Relaxed structures: P63/mmc WSe2(0001) on P63/mmc MoSe2(0001)

7 cells of WSe2(0001) on 7 of MoSe2(0001), with [5-1-40] along [5-4-10]; the film is strained by +0.3% and +0.3% in the plane and +0.2% along its normal. The learned potential PET-MAD placed the film on the substrate, for up to three pairs of terminations. DFT then relaxed up to 6 Å on each side of the interface, with the rest of the substrate held and the rest of the film rigid, and the same atoms of each slab alone.

The interface (28 Mo, 112 Se and 28 W atoms), relaxed in r2SCAN+rVV10:
168
Lattice="-1.655 8.5995 0 -6.6199 -5.733 0 0 0 64" pbc="T T F"
Se -6.615 -1.911 7.191
Se -3.305 -1.911 7.191
Se -4.96 0.955 7.191
Se -1.65 0.955 7.191
Se -6.615 3.822 7.191
Se -3.305 3.822 7.191
Se -1.65 6.688 7.191
Mo -6.617 -3.823 8.845
Mo -4.962 -0.956 8.845
Mo -1.652 -0.956 8.845
Mo -6.617 1.91 8.845
Mo -3.307 1.91 8.845
Mo -4.962 4.777 8.845
Mo -1.652 4.777 8.845
Se -6.617 -1.912 10.494
Se -3.307 -1.912 10.494
Se -4.962 0.954 10.494
Se -1.653 0.954 10.494
Se -6.617 3.821 10.494
Se -3.308 3.821 10.494
Se -1.653 6.687 10.494
Se -6.62 -3.822 13.779
Se -4.965 -0.955 13.779
Se -1.655 -0.956 13.779
Se -6.62 1.911 13.779
Se -3.31 1.911 13.779
Se -4.965 4.777 13.779
Se -1.655 4.777 13.779
Mo -6.62 -1.911 15.439
Mo -3.31 -1.911 15.439
Mo -4.965 0.956 15.439
Mo -1.655 0.955 15.439
Mo -6.62 3.822 15.439
Mo -3.31 3.822 15.439
Mo -1.655 6.689 15.439
Se -6.62 -3.822 17.098
Se -4.965 -0.955 17.098
Se -1.655 -0.956 17.098
Se -6.62 1.911 17.098
Se -3.31 1.911 17.098
Se -4.965 4.777 17.098
Se -1.655 4.777 17.098
Se -6.62 -1.911 20.342
Se -3.31 -1.911 20.342
Se -4.965 0.956 20.342
Se -1.655 0.955 20.342
Se -6.62 3.822 20.342
Se -3.31 3.822 20.342
Se -1.655 6.689 20.342
Mo -6.62 -3.822 22.002
Mo -4.965 -0.955 22.002
Mo -1.655 -0.956 22.002
Mo -6.62 1.911 22.002
Mo -3.31 1.911 22.002
Mo -4.965 4.777 22.002
Mo -1.655 4.777 22.002
Se -6.62 -1.911 23.661
Se -3.31 -1.911 23.661
Se -4.965 0.956 23.661
Se -1.655 0.955 23.661
Se -6.62 3.822 23.661
Se -3.31 3.822 23.661
Se -1.655 6.689 23.661
Se -6.622 -3.817 26.891
Se -4.962 -0.949 26.89
Se -1.651 -0.949 26.892
Se -6.623 1.916 26.89
Se -3.309 1.911 26.891
Se -4.963 4.782 26.889
Se -1.653 4.779 26.889
Mo -6.615 -1.906 28.546
Mo -3.305 -1.904 28.545
Mo -4.969 0.96 28.546
Mo -6.623 3.828 28.545
Mo -3.307 3.82 28.544
Mo -1.655 6.687 28.547
Mo -1.654 0.959 28.552
Se -6.619 -3.809 30.206
Se -1.647 -0.954 30.207
Se -4.96 -0.947 30.204
Se -6.627 1.918 30.202
Se -3.317 1.909 30.204
Se -4.962 4.782 30.187
Se -1.651 4.774 30.203
Se -6.483 -5.087 33.684
Se -6.015 -1.808 33.681
Se -2.942 -0.572 33.683
Se -5.529 1.471 33.683
Se -2.458 2.706 33.685
Se -5.067 4.748 33.699
Se -1.994 5.985 33.682
W -4.123 -2.073 35.348
W -1.049 -0.846 35.347
W -6.719 -0.028 35.342
W -3.642 1.203 35.347
W -0.571 2.426 35.346
W -6.247 3.243 35.349
W -3.17 4.479 35.348
Se -6.483 -5.082 37.009
Se -6.014 -1.803 37.007
Se -2.939 -0.574 37.009
Se -5.536 1.469 37.007
Se -2.462 2.703 37.009
Se -5.065 4.749 37.009
Se -1.989 5.979 37.007
Se -4.121 -2.072 40.233
Se -1.047 -0.844 40.233
Se -6.721 -0.025 40.233
Se -3.648 1.204 40.233
Se -0.575 2.432 40.233
Se -6.249 3.251 40.233
Se -3.175 4.48 40.233
W -6.486 -5.075 41.897
W -6.013 -1.798 41.897
W -2.939 -0.57 41.897
W -5.54 1.478 41.897
W -2.466 2.706 41.897
W -5.067 4.754 41.897
W -1.993 5.982 41.897
Se -4.121 -2.072 43.56
Se -1.047 -0.843 43.56
Se -6.721 -0.024 43.56
Se -3.648 1.204 43.56
Se -0.574 2.433 43.56
Se -6.249 3.252 43.56
Se -3.175 4.481 43.56
Se -6.48 -5.069 46.789
Se -6.008 -1.793 46.789
Se -2.934 -0.564 46.789
Se -5.535 1.483 46.789
Se -2.461 2.712 46.789
Se -5.062 4.759 46.789
Se -1.988 5.988 46.789
W -4.116 -2.066 48.452
W -1.042 -0.838 48.452
W -6.716 -0.019 48.452
W -3.643 1.21 48.452
W -0.569 2.438 48.452
W -6.244 3.257 48.452
W -3.17 4.486 48.452
Se -6.48 -5.07 50.116
Se -6.007 -1.794 50.116
Se -2.933 -0.565 50.116
Se -5.534 1.482 50.116
Se -2.461 2.711 50.116
Se -5.061 4.759 50.116
Se -1.988 5.987 50.116
Se -4.108 -2.072 53.434
Se -1.035 -0.843 53.434
Se -6.709 -0.024 53.434
Se -3.636 1.204 53.434
Se -0.562 2.433 53.434
Se -6.236 3.252 53.434
Se -3.163 4.48 53.434
W -6.473 -5.073 55.091
W -6 -1.797 55.091
W -2.927 -0.569 55.091
W -5.528 1.479 55.091
W -2.454 2.707 55.091
W -5.055 4.755 55.091
W -1.981 5.983 55.091
Se -4.106 -2.07 56.751
Se -1.032 -0.842 56.751
Se -6.707 -0.023 56.751
Se -3.633 1.206 56.751
Se -0.56 2.434 56.751
Se -6.234 3.253 56.751
Se -3.16 4.482 56.751

The strained slab of P63/mmc WSe2(0001) alone (56 Se and 28 W atoms), relaxed in r2SCAN+rVV10:
84
Lattice="-1.655 8.5995 0 -6.6199 -5.733 0 0 0 38.4" pbc="T T F"
Se -6.483 -5.075 7.646
Se -6.01 -1.799 7.646
Se -2.936 -0.57 7.646
Se -5.537 1.477 7.646
Se -2.464 2.706 7.646
Se -5.064 4.753 7.646
Se -1.991 5.981 7.646
W -4.118 -2.071 9.306
W -1.044 -0.843 9.306
W -6.718 -0.024 9.307
W -3.645 1.205 9.307
W -0.571 2.433 9.307
W -6.245 3.253 9.307
W -3.172 4.481 9.307
Se -6.483 -5.075 10.969
Se -6.009 -1.799 10.969
Se -2.936 -0.571 10.969
Se -5.537 1.477 10.969
Se -2.463 2.705 10.969
Se -5.064 4.753 10.969
Se -1.991 5.982 10.969
Se -4.12 -2.086 14.257
Se -1.046 -0.857 14.257
Se -6.72 -0.038 14.257
Se -3.647 1.19 14.257
Se -0.573 2.419 14.257
Se -6.247 3.238 14.257
Se -3.174 4.466 14.257
W -6.484 -5.088 15.92
W -6.012 -1.812 15.92
W -2.938 -0.583 15.92
W -5.539 1.464 15.92
W -2.465 2.692 15.92
W -5.066 4.74 15.92
W -1.992 5.968 15.92
Se -4.12 -2.085 17.583
Se -1.046 -0.857 17.583
Se -6.72 -0.038 17.583
Se -3.647 1.191 17.583
Se -0.573 2.42 17.583
Se -6.247 3.239 17.583
Se -3.174 4.467 17.583
Se -6.479 -5.082 20.813
Se -6.006 -1.806 20.813
Se -2.933 -0.578 20.813
Se -5.534 1.47 20.813
Se -2.46 2.698 20.813
Se -5.061 4.746 20.813
Se -1.987 5.974 20.813
W -4.114 -2.08 22.476
W -1.041 -0.851 22.476
W -6.715 -0.032 22.476
W -3.642 1.196 22.476
W -0.568 2.425 22.476
W -6.242 3.244 22.476
W -3.169 4.472 22.476
Se -6.479 -5.083 24.139
Se -6.006 -1.807 24.139
Se -2.932 -0.579 24.139
Se -5.533 1.469 24.139
Se -2.459 2.697 24.139
Se -5.06 4.745 24.139
Se -1.986 5.973 24.139
Se -4.107 -2.085 27.458
Se -1.034 -0.857 27.458
Se -6.708 -0.038 27.458
Se -3.634 1.191 27.458
Se -0.561 2.419 27.458
Se -6.235 3.238 27.458
Se -3.161 4.467 27.458
W -6.472 -5.087 29.114
W -5.999 -1.811 29.114
W -2.926 -0.582 29.114
W -5.526 1.465 29.114
W -2.453 2.694 29.114
W -5.053 4.741 29.114
W -1.98 5.97 29.114
Se -4.105 -2.084 30.774
Se -1.031 -0.855 30.774
Se -6.705 -0.036 30.774
Se -3.632 1.192 30.774
Se -0.558 2.42 30.774
Se -6.233 3.24 30.774
Se -3.159 4.468 30.774
